Relaxed crystal structures

Cs2RbHgF5 (Ima2), relaxed in r2SCAN:
{"group": "Ima2", "cell": {"a": 19.97, "b": 6.514, "c": 6.454}, "sites": [["Cs", "8c", 0.1063, 0.0028, 0.5], ["Hg", "4a", 0, 0, 0.0013], ["Rb", "4b", 0.25, 0.9654, 0.9781], ["F", "8c", 0.9982, 0.2517, 0.2496], ["F", "8c", 0.1141, 0.0074, 0.0033], ["F", "4b", 0.25, 0.9515, 0.547]]}

Cs2RbHgF5 (Pmc21), relaxed in r2SCAN:
{"group": "Pmc2_1", "cell": {"a": 9.991, "b": 4.561, "c": 9.138}, "sites": [["Cs", "4c", 0.2135, 0.5066, 0.25], ["Hg", "2a", 0, 0.0019, -0.0013], ["Rb", "2b", 0.5, 0.0833, 0.0216], ["F", "2a", 0, 0.5021, 0.0018], ["F", "2a", 0, 0.0006, 0.2488], ["F", "4c", 0.2289, 0.0061, -0.0032], ["F", "2b", 0.5, 0.5912, 0.2111]]}

Cs2RbHgF5 (Cmmm), relaxed in r2SCAN:
{"group": "Cmmm", "cell": {"a": 9.157, "b": 9.162, "c": 9.999}, "sites": [["Cs", "8n", 0, 0.2514, 0.2123], ["Hg", "4g", 0.25, 0, 0], ["Rb", "4h", 0.2205, 0, 0.5], ["F", "2a", 0, 0, 0], ["F", "2b", 0.5, 0, 0], ["F", "4e", 0.25, 0.25, 0], ["F", "8o", 0.2523, 0, 0.2282], ["F", "4j", 0, 0.2095, 0.5]]}

Cs2RbHgF5 (Pmm2), relaxed in PBEsol:
{"group": "Pmm2", "cell": {"a": 4.584, "b": 9.828, "c": 4.612}, "sites": [["Cs", "2g", 0, 0.2891, 0], ["Rb", "1c", 0.5, 0, 0.432], ["Hg", "1d", 0.5, 0.5, 0.5073], ["F", "1a", 0, 0, 0.1058], ["F", "1b", 0, 0.5, 0.4949], ["F", "1d", 0.5, 0.5, 0.0076], ["F", "2h", 0.5, 0.2707, 0.5179]]}

Cs2RbHgF5 (Pmm2), relaxed in r2SCAN:
{"group": "Pmm2", "cell": {"a": 4.567, "b": 10.003, "c": 4.581}, "sites": [["Cs", "2g", 0, 0.287, 0], ["Rb", "1c", 0.5, 0, 0.4512], ["Hg", "1d", 0.5, 0.5, 0.5033], ["F", "1a", 0, 0, 0.0984], ["F", "1b", 0, 0.5, 0.495], ["F", "1d", 0.5, 0.5, 0.0032], ["F", "2h", 0.5, 0.2717, 0.5081]]}

Fr2RbHgF5 (Pmc21), relaxed in r2SCAN:
{"group": "Pmc2_1", "cell": {"a": 10.099, "b": 4.609, "c": 9.247}, "sites": [["Fr", "4c", 0.2145, 0.5029, 0.25], ["Hg", "2a", 0, 0.0025, -0.0013], ["Rb", "2b", 0.5, 0.0729, 0.0174], ["F", "2a", 0, 0.5029, 0.0029], ["F", "2a", 0, -0.0022, 0.2488], ["F", "4c", 0.2259, 0.0073, -0.0026], ["F", "2b", 0.5, 0.5824, 0.1897]]}
